Relaxed structures from a DFT study of these cases:
- bulk polar (Pca21) Hf0.5Zr0.5O2; ordered alloy, stress-free
- bulk rock-salt TiN; stress-free
- a shorted capacitor of polar (Pca21) Hf0.5Zr0.5O2 (001) between Ti-ended TiN(111) electrodes; 8 cation planes thick, ordered alloy, rock-salt TiN strained to fit the film, abrupt single-domain model

They can include metastable forms, forms that only their symmetry keeps from distorting, and reference structures, such as a clean host or a free molecule. Many lattices were held, and may come from another functional. Learned potentials proposed many of the starting structures, and made any amorphous part.

A periodic stack of film and electrode (24 Hf, 30 N, 96 O, 40 Ti and 24 Zr atoms), relaxed in r2SCAN+rVV10 with its third lattice vector free:
214
Lattice="5.2453 0 0 0.0046 15.1053 0 0.8974 -7.7182 29.9281" pbc="T T T"
Zr 2.623 12.472 0.044
O 0.846 1.423 0.719
O 3.502 5.865 0.684
O 0.878 6.474 0.74
O 3.474 0.755 0.811
O 3.527 10.882 0.82
O 0.888 11.439 0.755
O 4.108 3.409 1.031
O 1.476 3.841 1.047
O 4.131 8.462 1.116
O 1.488 13.874 1.081
O 1.486 8.856 1.207
O 4.165 13.516 1.17
Hf 0.211 2.44 2.4
Zr 2.835 4.813 2.385
Hf 0.234 12.493 2.449
Zr 2.846 -0.236 2.48
Hf 0.25 7.483 2.461
Zr 2.858 9.826 2.498
O 4.589 0.801 3.248
O 1.939 1.438 3.191
O 4.6 5.815 3.189
O 1.972 6.473 3.206
O 1.991 11.52 3.21
O 4.628 10.842 3.26
O 3.879 3.446 3.639
O 1.243 3.801 3.651
O 3.92 8.454 3.711
O 1.274 8.834 3.745
O 3.907 13.496 3.719
O 1.251 13.863 3.695
Hf 5.142 4.779 4.942
Hf 5.139 -0.255 4.984
Zr 2.521 2.425 4.95
Zr 2.528 7.456 4.998
Hf 5.154 9.812 5.011
Zr 2.531 12.498 5
O 3.387 0.727 5.703
O 0.772 1.412 5.731
O 3.403 5.762 5.696
O 0.769 6.446 5.734
O 3.396 10.795 5.719
O 0.779 11.482 5.757
O 1.458 -1.243 6.248
O 4.111 3.406 6.205
O 1.464 3.791 6.208
O 4.107 8.441 6.262
O 1.469 8.821 6.271
O 4.11 13.478 6.263
Zr 2.849 -0.249 7.517
Hf 0.227 2.434 7.493
Zr 2.845 4.775 7.491
Hf 0.24 7.473 7.515
Zr 2.856 9.829 7.53
Hf 0.242 12.513 7.528
O 1.981 1.45 8.218
O 4.602 5.803 8.248
O 1.98 6.476 8.247
O 1.996 11.528 8.246
O 4.599 0.759 8.259
O 4.622 10.825 8.266
O 3.908 3.422 8.743
O 1.268 3.804 8.748
O 3.917 -1.616 8.801
O 1.273 -1.226 8.793
O 3.923 8.459 8.796
O 1.279 8.835 8.803
Zr 2.531 2.399 10.035
Hf 5.156 4.783 10.005
Zr 2.536 7.469 10.049
Zr 2.52 -2.587 10.069
Hf 5.12 -0.264 10.06
Hf 5.151 9.808 10.052
O 0.737 1.437 10.732
O 3.408 0.747 10.826
O 3.421 5.791 10.766
O 0.795 6.44 10.829
O 3.412 10.806 10.789
O 0.781 11.483 10.777
O 4.104 3.437 11.243
O 1.437 -1.237 11.325
O 1.461 3.799 11.28
O 4.131 8.444 11.342
O 1.486 8.827 11.343
O 4.08 -1.619 11.356
Hf 5.458 2.459 12.514
Zr 2.856 4.787 12.538
Hf 5.481 -2.618 12.566
Hf 5.53 7.485 12.593
Zr 2.899 9.819 12.599
Zr 2.823 -0.296 12.689
O 1.914 1.462 13.144
O 2.002 11.506 13.323
O 4.618 5.828 13.364
O 1.987 6.448 13.396
O 4.657 10.775 13.354
O 4.498 0.897 13.518
O 3.953 3.446 13.725
O 1.189 -1.236 13.824
O 1.331 3.765 13.813
O 3.988 -1.752 13.869
O 4.008 8.413 13.894
O 1.382 8.846 13.899
Zr 2.607 2.217 14.948
Hf 5.207 4.73 15.035
Zr 2.452 -2.487 15.102
Hf 5.157 9.764 15.133
Hf 4.849 -0.284 15.167
Zr 2.558 7.48 15.176
O 3.844 -3.974 16.025
O 1.009 1.114 15.962
O 1.197 -3.957 16.071
O 3.929 3.597 16.129
O 1.269 6.038 16.073
O 3.907 6.114 16.11
O 1.004 -1.484 16.311
O 1.323 3.508 16.334
O 1.246 8.613 16.432
O 3.915 8.622 16.412
O 3.772 1.135 16.454
O 3.735 -1.511 16.576
Zr 2.26 -0.09 17.231
Hf 5.136 -2.921 17.417
Hf 5.155 2.492 17.42
Zr 2.603 4.834 17.423
Hf 5.242 7.201 17.379
Zr 2.599 9.933 17.535
O 0.812 -4.506 18.666
O 3.46 -3.262 18.683
O 0.894 1.161 18.684
O 3.444 2.844 18.661
O 0.784 -1.675 18.842
O 3.372 -0.171 18.94
Ti 4.28 4.384 19.923
Ti 4.301 -4.712 20
Ti 1.742 2.872 19.975
Ti 1.635 5.941 19.966
Ti 4.232 7.407 20.048
Ti 1.587 8.973 20.041
Ti 1.685 -3.181 20.07
Ti 4.255 -1.679 20.107
Ti 1.614 -0.17 20.134
Ti 4.243 1.344 20.068
N 5.177 2.864 21.102
N 2.533 4.392 21.106
N 5.141 5.902 21.075
N 2.479 7.433 21.089
N 2.53 -4.683 21.176
N 5.157 -3.176 21.171
N 2.511 -1.667 21.218
N 5.118 -0.164 21.206
N 2.521 1.357 21.173
N 5.108 8.916 21.153
Ti 0.789 1.364 22.348
Ti 3.403 2.886 22.312
Ti 0.759 4.391 22.27
Ti 3.389 5.892 22.276
Ti 0.771 7.404 22.313
Ti 3.374 8.916 22.332
Ti 0.741 -4.672 22.365
Ti 3.402 -3.174 22.376
Ti 0.785 -1.666 22.396
Ti 3.411 -0.149 22.376
N 1.661 2.873 23.549
N 4.281 4.388 23.523
N 1.64 5.899 23.537
N 4.262 -4.684 23.6
N 1.648 -3.177 23.61
N 4.271 -1.665 23.614
N 1.644 -0.144 23.614
N 4.275 1.364 23.579
N 4.253 7.411 23.556
N 1.633 8.922 23.574
Ti 5.145 -6.191 24.81
Ti 2.525 -4.683 24.838
Ti 2.537 1.353 24.831
Ti 5.14 2.865 24.797
Ti 2.523 4.401 24.752
Ti 5.113 5.904 24.762
Ti 2.51 7.408 24.796
Ti 5.134 -3.177 24.865
Ti 2.522 -1.653 24.859
Ti 5.147 -0.148 24.864
N 0.809 4.388 25.928
N 3.383 5.889 25.948
N 3.364 -6.193 26.015
N 0.793 -4.676 26.028
N 3.394 -0.148 26.044
N 6.011 1.358 26.037
N 3.423 2.885 25.954
N 5.979 7.413 25.998
N 3.411 -3.19 26.079
N 6.007 -1.646 26.054
Ti 4.319 4.383 27.019
Ti 1.649 5.911 27.049
Ti 4.31 -4.736 27.136
Ti 1.663 -3.146 27.117
Ti 1.696 2.88 27.054
Ti 4.179 7.394 27.116
Ti 1.567 -6.176 27.163
Ti 4.276 -1.672 27.161
Ti 1.669 -0.144 27.194
Ti 4.222 1.385 27.183
O 2.594 4.418 28.211
O 5.215 2.974 28.257
O 5.112 -6.351 28.411
O 5.035 5.899 28.426
O 2.356 7.348 28.387
O 2.377 1.428 28.496
Zr 3.473 -5.34 29.842
Hf 6.011 7.253 29.829
Hf 6.084 -2.832 29.888
Zr 3.442 -0.246 29.86
Hf 6.097 2.096 29.904

A periodic stack of film and electrode (24 Hf, 30 N, 95 O, 40 Ti and 24 Zr atoms), relaxed in r2SCAN+rVV10 with its third lattice vector free:
213
Lattice="5.2453 0 0 0.0046 15.1053 0 0.8887 -7.6917 29.9144" pbc="T T T"
Zr 2.613 12.519 0.045
O 0.827 1.456 0.724
O 3.485 5.886 0.688
O 0.859 6.512 0.724
O 3.45 0.778 0.807
O 3.518 10.922 0.809
O 0.879 11.471 0.767
O 4.1 3.434 1.043
O 1.458 3.873 1.094
O 4.126 8.5 1.105
O 1.478 13.902 1.1
O 1.486 8.887 1.207
O 4.156 13.55 1.184
Hf 0.225 2.471 2.433
Zr 2.835 4.84 2.401
Hf 0.247 7.528 2.445
Zr 2.839 -0.193 2.493
Zr 2.855 9.868 2.493
Hf 0.23 12.535 2.458
O 1.937 1.478 3.188
O 4.596 5.855 3.171
O 1.957 6.507 3.196
O 1.992 11.555 3.213
O 4.588 0.83 3.259
O 4.627 10.873 3.257
O 3.894 3.477 3.632
O 1.265 3.834 3.739
O 3.914 8.486 3.702
O 1.269 8.865 3.742
O 3.911 13.533 3.734
O 1.255 13.895 3.708
Hf 5.117 4.833 4.916
Hf 5.145 -0.222 4.994
Zr 2.559 2.465 4.992
Zr 2.522 7.486 4.987
Hf 5.149 9.838 5.01
Zr 2.533 12.526 5.004
O 3.415 0.756 5.737
O 0.792 1.478 5.71
O 3.347 5.763 5.652
O 3.393 10.811 5.714
O 0.781 6.423 5.771
O 0.78 11.506 5.755
O 4.17 3.464 6.201
O 4.11 -1.613 6.267
O 1.46 -1.208 6.252
O 4.106 8.446 6.251
O 1.461 8.835 6.266
Zr 2.865 -0.242 7.529
Hf 0.239 2.435 7.475
Zr 2.822 4.779 7.47
Hf 0.243 7.492 7.525
Zr 2.858 9.844 7.526
Hf 0.247 12.528 7.53
O 1.978 1.442 8.237
O 4.594 5.821 8.225
O 1.98 6.502 8.248
O 2.003 11.543 8.239
O 4.614 0.756 8.26
O 4.626 10.838 8.257
O 1.26 3.846 8.647
O 3.9 3.433 8.729
O 3.926 -1.611 8.807
O 1.281 -1.221 8.798
O 3.931 8.479 8.792
O 1.287 8.861 8.8
Zr 2.545 2.405 10.018
Hf 5.151 4.805 9.97
Zr 2.537 7.486 10.039
Hf 5.155 9.825 10.049
Zr 2.524 -2.573 10.07
Hf 5.132 -0.253 10.06
O 0.741 1.454 10.721
O 3.432 5.81 10.749
O 3.419 0.769 10.829
O 0.795 6.455 10.815
O 3.414 10.82 10.783
O 0.781 11.503 10.771
O 4.111 3.46 11.226
O 1.467 3.818 11.229
O 1.442 -1.22 11.325
O 4.132 8.461 11.336
O 1.486 8.844 11.336
O 4.083 -1.601 11.355
Hf 5.457 2.478 12.494
Zr 2.856 4.805 12.514
Hf 5.483 -2.602 12.563
Hf 5.531 7.5 12.581
Zr 2.9 9.833 12.592
Zr 2.826 -0.279 12.688
O 1.911 1.477 13.133
O 4.615 5.846 13.349
O 4.659 10.791 13.346
O 2.006 11.525 13.315
O 1.99 6.466 13.38
O 4.498 0.922 13.516
O 3.949 3.466 13.707
O 1.19 -1.22 13.822
O 1.326 3.786 13.78
O 3.989 -1.734 13.865
O 4.009 8.428 13.886
O 1.382 8.862 13.89
Zr 2.611 2.235 14.932
Hf 5.206 4.746 15.017
Zr 2.454 -2.474 15.098
Hf 5.156 9.777 15.125
Hf 4.854 -0.268 15.16
Zr 2.558 7.494 15.164
O 3.84 -3.962 16.014
O 1.013 1.131 15.951
O 1.193 -3.941 16.061
O 3.932 3.61 16.115
O 1.268 6.053 16.059
O 3.908 6.127 16.096
O 1.009 -1.468 16.31
O 1.323 3.526 16.309
O 3.776 1.15 16.442
O 1.244 8.626 16.421
O 3.913 8.635 16.404
O 3.738 -1.495 16.565
Zr 2.265 -0.07 17.219
Hf 5.133 -2.91 17.408
Hf 5.16 2.509 17.408
Zr 2.603 4.846 17.407
Hf 5.241 7.212 17.368
Zr 2.594 9.944 17.528
O 3.442 2.844 18.646
O 0.802 -4.504 18.653
O 3.452 -3.259 18.67
O 0.887 1.163 18.669
O 0.77 -1.677 18.84
O 3.363 -0.172 18.932
Ti 4.269 4.383 19.912
Ti 4.289 -4.713 19.991
Ti 1.733 2.871 19.961
Ti 1.624 5.939 19.953
Ti 4.221 7.405 20.036
Ti 1.575 8.97 20.029
Ti 1.672 -3.185 20.062
Ti 4.244 -1.681 20.1
Ti 1.602 -0.173 20.124
Ti 4.235 1.345 20.055
N 5.168 2.863 21.09
N 2.522 4.391 21.094
N 5.13 5.9 21.064
N 2.467 7.431 21.079
N 5.097 8.914 21.143
N 2.518 -4.687 21.168
N 5.145 -3.179 21.164
N 2.499 -1.67 21.208
N 5.107 -0.166 21.196
N 2.512 1.355 21.16
Ti 0.779 1.361 22.335
Ti 3.392 2.884 22.3
Ti 0.748 4.389 22.258
Ti 3.377 5.89 22.265
Ti 0.759 7.401 22.304
Ti 3.362 8.913 22.322
Ti 0.73 -4.676 22.357
Ti 3.39 -3.177 22.369
Ti 0.773 -1.669 22.388
Ti 3.4 -0.152 22.365
N 1.65 2.872 23.536
N 4.27 4.388 23.511
N 1.628 5.897 23.527
N 4.241 7.409 23.547
N 4.251 -4.686 23.592
N 1.636 -3.18 23.602
N 4.26 -1.669 23.605
N 1.633 -0.147 23.604
N 4.264 1.362 23.567
N 1.621 8.919 23.566
Ti 2.513 4.4 24.74
Ti 5.132 -6.194 24.803
Ti 2.513 -4.686 24.831
Ti 2.525 1.352 24.817
Ti 5.128 2.864 24.784
Ti 5.1 5.903 24.754
Ti 2.498 7.404 24.787
Ti 5.124 -3.18 24.859
Ti 2.512 -1.657 24.851
Ti 5.135 -0.152 24.853
N 3.413 2.885 25.938
N 0.796 4.386 25.918
N 3.369 5.888 25.94
N 3.354 -6.195 26.008
N 0.782 -4.678 26.023
N 5.995 -1.65 26.045
N 3.382 -0.15 26.032
N 6 1.356 26.022
N 5.967 7.411 25.99
N 3.4 -3.192 26.073
Ti 1.69 2.878 27.037
Ti 4.301 4.382 27.009
Ti 1.635 5.909 27.042
Ti 4.298 -4.738 27.132
Ti 1.655 -3.149 27.116
Ti 4.167 7.392 27.109
Ti 1.559 -6.18 27.151
Ti 4.265 -1.671 27.156
Ti 1.657 -0.147 27.181
Ti 4.213 1.385 27.162
O 5.208 2.969 28.231
O 2.583 4.412 28.205
O 5.107 -6.346 28.395
O 5.011 5.904 28.431
O 2.339 7.339 28.384
O 2.358 1.436 28.484
Zr 3.428 -0.198 29.843
Hf 5.992 7.307 29.823
Zr 3.453 -5.276 29.854
Hf 6.062 -2.784 29.883
Hf 6.093 2.162 29.897
